Relaxed crystal structures

La2Pt4Ge3P (Pm), relaxed in r2SCAN:
{"group": "Pm", "cell": {"a": 4.397, "b": 4.379, "c": 9.904, "beta": 90.33}, "sites": [["La", "1a", 0, 0, 0], ["La", "1b", 0.4976, 0.5, 0.5006], ["Pt", "1a", 0.5233, 0, 0.7607], ["Pt", "1a", 0.9999, 0, 0.3725], ["Pt", "1b", 0.4952, 0.5, 0.119], ["Pt", "1b", 0.9598, 0.5, 0.7563], ["Ge", "1a", 0.0147, 0, 0.6231], ["Ge", "1a", 0.4993, 0, 0.2482], ["Ge", "1b", 0.9955, 0.5, 0.2479], ["P", "1b", 0.4718, 0.5, 0.8761]]}

Sc4GeP3 (Pm-3m), relaxed in r2SCAN:
{"group": "Pm-3m", "cell": {"a": 5.367}, "sites": [["Ge", "1a", 0, 0, 0], ["P", "3c", 0, 0.5, 0.5], ["Sc", "1b", 0.5, 0.5, 0.5], ["Sc", "3d", 0.5, 0, 0]]}

Sc4GeP2Se (P4/mmm), relaxed in r2SCAN:
{"group": "P4/mmm", "cell": {"a": 5.394, "c": 5.41}, "sites": [["Ge", "1a", 0, 0, 0], ["Se", "1c", 0.5, 0.5, 0], ["P", "2e", 0, 0.5, 0.5], ["Sc", "1d", 0.5, 0.5, 0.5], ["Sc", "1b", 0, 0, 0.5], ["Sc", "2f", 0, 0.5, 0]]}

Zr2GePS2 (P-4m2), relaxed in r2SCAN:
{"group": "P-4m2", "cell": {"a": 3.627, "c": 7.958}, "sites": [["Ge", "1a", 0, 0, 0], ["P", "1b", 0.5, 0.5, 0], ["Zr", "2g", 0, 0.5, 0.2668], ["S", "2g", 0, 0.5, 0.6234]]}

Zr2Ge2PS (P4/nmm), relaxed in r2SCAN:
{"group": "P4/nmm", "origin": 2, "cell": {"a": 3.626, "c": 16.299}, "sites": [["Zr", "2c", 0.25, 0.25, 0.1111], ["Zr", "2c", 0.25, 0.25, 0.6102], ["Ge", "4f", 0.75, 0.25, 0.2491], ["P", "2c", 0.25, 0.25, 0.441], ["S", "2c", 0.25, 0.25, 0.9401]]}

Hf2Ge2PS (P4/nmm), relaxed in r2SCAN:
{"group": "P4/nmm", "origin": 2, "cell": {"a": 3.599, "c": 16.122}, "sites": [["Hf", "2c", 0.25, 0.25, 0.1115], ["Hf", "2c", 0.25, 0.25, 0.6105], ["Ge", "4f", 0.75, 0.25, 0.2487], ["P", "2c", 0.25, 0.25, 0.4418], ["S", "2c", 0.25, 0.25, 0.9412]]}

Hf2CuGe2PS (P4/nmm), relaxed in r2SCAN:
{"group": "P4/nmm", "origin": 2, "cell": {"a": 3.615, "c": 17.391}, "sites": [["Hf", "2c", 0.25, 0.25, 0.1035], ["Hf", "2c", 0.25, 0.25, 0.6458], ["Cu", "2b", 0.75, 0.25, 0.5], ["Ge", "4f", 0.75, 0.25, 0.2292], ["P", "2c", 0.25, 0.25, 0.4076], ["S", "2c", 0.25, 0.25, 0.9452]]}

Hf2CuGe2PS (P4/nmm), relaxed in PBEsol:
{"group": "P4/nmm", "origin": 2, "cell": {"a": 3.593, "c": 17.183}, "sites": [["Hf", "2c", 0.25, 0.25, 0.1028], ["Hf", "2c", 0.25, 0.25, 0.6442], ["Cu", "2b", 0.75, 0.25, 0.5], ["Ge", "4f", 0.75, 0.25, 0.2296], ["P", "2c", 0.25, 0.25, 0.4069], ["S", "2c", 0.25, 0.25, 0.9455]]}

Zr2NiGe2PS (P4/nmm), relaxed in r2SCAN:
{"group": "P4/nmm", "origin": 2, "cell": {"a": 3.637, "c": 17.265}, "sites": [["Zr", "2c", 0.25, 0.25, 0.1049], ["Zr", "2c", 0.25, 0.25, 0.6356], ["Ni", "2b", 0.75, 0.25, 0.5], ["Ge", "4f", 0.75, 0.25, 0.2343], ["P", "2c", 0.25, 0.25, 0.4211], ["S", "2c", 0.25, 0.25, 0.9435]]}

Hf2NiGe2PS (P4/nmm), relaxed in r2SCAN:
{"group": "P4/nmm", "origin": 2, "cell": {"a": 3.615, "c": 17.049}, "sites": [["Hf", "2c", 0.25, 0.25, 0.1053], ["Hf", "2c", 0.25, 0.25, 0.6358], ["Ni", "2b", 0.75, 0.25, 0.5], ["Ge", "4f", 0.75, 0.25, 0.2341], ["P", "2c", 0.25, 0.25, 0.4188], ["S", "2c", 0.25, 0.25, 0.9444]]}

LiZr2Ge2PS (P4/nmm), relaxed in r2SCAN:
{"group": "P4/nmm", "origin": 2, "cell": {"a": 3.64, "c": 17.93}, "sites": [["Zr", "2c", 0.25, 0.25, 0.101], ["Zr", "2c", 0.25, 0.25, 0.6522], ["Li", "2b", 0.75, 0.25, 0.5], ["Ge", "4f", 0.75, 0.25, 0.2252], ["P", "2c", 0.25, 0.25, 0.4047], ["S", "2c", 0.25, 0.25, 0.9454]]}

Zr4PdCuGe4P2S2 (P-4m2), relaxed in r2SCAN:
{"group": "P-4m2", "cell": {"a": 3.652, "c": 17.703}, "sites": [["Zr", "2g", 0, 0.5, 0.1017], ["Zr", "2g", 0, 0.5, 0.6452], ["Cu", "1d", 0, 0, 0.5], ["Pd", "1c", 0.5, 0.5, 0.5], ["Ge", "2e", 0, 0, 0.2279], ["Ge", "2f", 0.5, 0.5, 0.2275], ["P", "2g", 0, 0.5, 0.4046], ["S", "2g", 0, 0.5, 0.945]]}

Zr4PdCuGe4P2S2 (P-4m2), relaxed in r2SCAN:
{"group": "P-4m2", "cell": {"a": 3.703, "c": 17.379}, "sites": [["Zr", "2g", 0, 0.5, 0.104], ["Zr", "2g", 0, 0.5, 0.6526], ["Cu", "1d", 0, 0, 0.5], ["Pd", "1c", 0.5, 0.5, 0.5], ["Ge", "2e", 0, 0, 0.2266], ["P", "2f", 0.5, 0.5, 0.2248], ["Ge", "2g", 0, 0.5, 0.4023], ["S", "2g", 0, 0.5, 0.9446]]}

Zr4PdCuGe4P2S2 (I4/mmm), relaxed in r2SCAN:
{"group": "I4/mmm", "cell": {"a": 3.726, "c": 34.84}, "sites": [["Pd", "2a", 0, 0, 0], ["Cu", "2b", 0, 0, 0.5], ["Ge", "8g", 0, 0.5, 0.0581], ["Zr", "4e", 0, 0, 0.1235], ["Zr", "4e", 0, 0, 0.2829], ["P", "4e", 0, 0, 0.2058], ["S", "4e", 0, 0, 0.3586]]}

Hf2NiGe2PS (P-3m1), relaxed in r2SCAN:
{"group": "P-3m1", "cell": {"a": 3.735, "c": 21.811}, "sites": [["Ge", "2c", 0, 0, 0.0622], ["Ge", "2d", "1/3", "2/3", 0.1161], ["Hf", "2d", "1/3", "2/3", 0.7981], ["Ni", "2d", "1/3", "2/3", 0.2748], ["P", "2c", 0, 0, 0.2826], ["Hf", "2d", "1/3", "2/3", 0.635], ["S", "2d", "1/3", "2/3", 0.4258]]}
